Relaxed structures: In0.625Ga0.375As/In0.1875Al0.6875Ga0.125As0.5625Sb0.4375 on InP(001)

Each layer is strained to the substrate's lattice, and an alloy is one quasirandom cell.

Bulk In0.1875Al0.6875Ga0.125As0.5625Sb0.4375, strained in its (001) plane (11 Al, 9 As, 2 Ga, 3 In and 7 Sb atoms), relaxed in r2SCAN+rVV10:
32
Lattice="8.3226 0 0 0 8.3226 0 0 0 12.0062" pbc="T T T"
Al 4.03 8.208 0.732
Al 0.161 0 0.844
Ga 4.112 4.247 0.809
In 0.016 4.143 0.928
Sb 6.21 0.063 2.186
As 6.093 4.117 2.306
As 2.146 8.288 2.305
As 2.206 4.197 2.384
Al 2.21 2.069 3.659
Al 6.065 2.155 3.772
Al 2.127 6.26 3.758
In 6.212 6.207 3.881
Sb 0.016 2.02 5.139
As 0.153 6.326 5.212
As 4.09 2.085 5.257
As 4.016 6.244 5.326
Al 4.049 0.006 6.651
Al 4.043 4.16 6.66
Al 0.132 8.229 6.742
In 0.12 4.252 6.776
As 2.135 8.295 8.203
Sb 6.21 8.278 8.175
As 2.23 4.183 8.291
Sb 6.128 4.201 8.28
Al 2.132 2.073 9.55
Al 2.211 6.242 9.668
Al 6.219 2.046 9.763
Ga 6.096 6.276 9.871
Sb 0.084 2.011 11.184
Sb 0.039 6.293 11.201
Sb 4.096 2.084 11.292
As 4.085 6.227 11.297

A superlattice of the two layers (16 Al, 39 As, 10 Ga, 22 In and 9 Sb atoms), relaxed in r2SCAN:
96
Lattice="8.3226 0 0 0 8.3226 0 0 0 35.906" pbc="T T T"
Ga 4.111 4.156 0.644
In 4.134 0.023 0.683
In 0.053 4.198 0.746
In 0.027 8.285 0.703
As 6.112 4.173 2.082
As 2.218 4.151 2.208
As 6.236 8.315 2.222
As 2.087 0.012 2.302
In 6.201 2.128 3.719
In 6.181 6.198 3.739
In 2.122 2.113 3.838
In 2.139 6.212 3.818
As 8.28 2.188 5.297
As 8.289 6.133 5.282
As 4.209 2.076 5.417
As 4.197 6.246 5.433
Ga 8.272 4.164 6.737
In 8.271 8.318 6.749
Ga 4.212 0.003 6.785
Ga 4.198 4.157 6.763
As 2.069 4.159 8.015
As 2.181 0.001 8.132
As 6.238 4.161 8.195
As 6.139 8.322 8.311
In 2.11 2.122 9.635
Ga 6.203 2.118 9.632
In 2.111 6.198 9.632
Ga 6.204 6.203 9.63
As 8.216 2.077 11.027
As 8.216 6.243 11.028
As 4.262 2.196 11.145
As 4.264 6.123 11.139
In 8.271 0 12.608
Ga 4.229 4.164 12.626
In 8.268 4.159 12.594
In 4.202 8.317 12.581
As 2.174 4.168 13.988
As 2.09 8.315 14.102
As 6.221 0.001 14.212
As 6.159 4.157 14.155
In 2.123 2.123 15.612
In 2.102 6.199 15.638
In 6.218 6.231 15.75
In 6.2 2.088 15.762
As 0.057 2.02 17.207
As 4.1 2.112 17.325
As 4.119 6.205 17.312
As 0.038 6.291 17.251
Al 0.137 0.013 18.607
Al 4.042 8.311 18.594
Ga 4.125 4.171 18.73
In 0.016 4.134 18.758
Sb 6.229 0.086 20.025
As 2.112 8.31 20.107
As 6.12 4.096 20.179
As 2.185 4.178 20.241
Al 2.185 2.056 21.507
Al 6.086 2.146 21.64
Al 2.122 6.274 21.568
In 6.213 6.22 21.703
Sb 0.021 2.014 23.01
As 0.155 6.329 23.034
As 4.085 2.08 23.083
As 4.012 6.246 23.138
Al 4.048 0.002 24.47
Al 4.043 4.162 24.48
In 0.122 4.263 24.611
Al 0.134 8.216 24.578
As 2.14 8.292 26.02
Sb 6.208 8.277 25.993
As 2.236 4.187 26.116
Sb 6.125 4.204 26.109
Al 2.136 2.068 27.362
Al 2.212 6.25 27.483
Al 6.221 2.04 27.583
Ga 6.095 6.284 27.692
Sb 0.092 1.994 28.996
Sb 0.046 6.307 29.015
Sb 4.094 2.072 29.104
As 4.081 6.242 29.105
Ga 4.107 4.255 30.594
Al 4.026 8.204 30.568
In 0.031 4.142 30.719
Al 0.174 8.32 30.685
Sb 6.211 0.058 32.012
As 6.093 4.127 32.052
As 2.216 4.2 32.178
As 2.156 8.278 32.165
Al 2.235 2.093 33.477
Al 6.055 2.195 33.532
Al 2.132 6.225 33.606
In 6.22 6.173 33.671
Sb 0 2.106 34.867
As 4.126 2.174 35.049
As 0.134 6.221 35.024
As 4.051 6.162 35.138
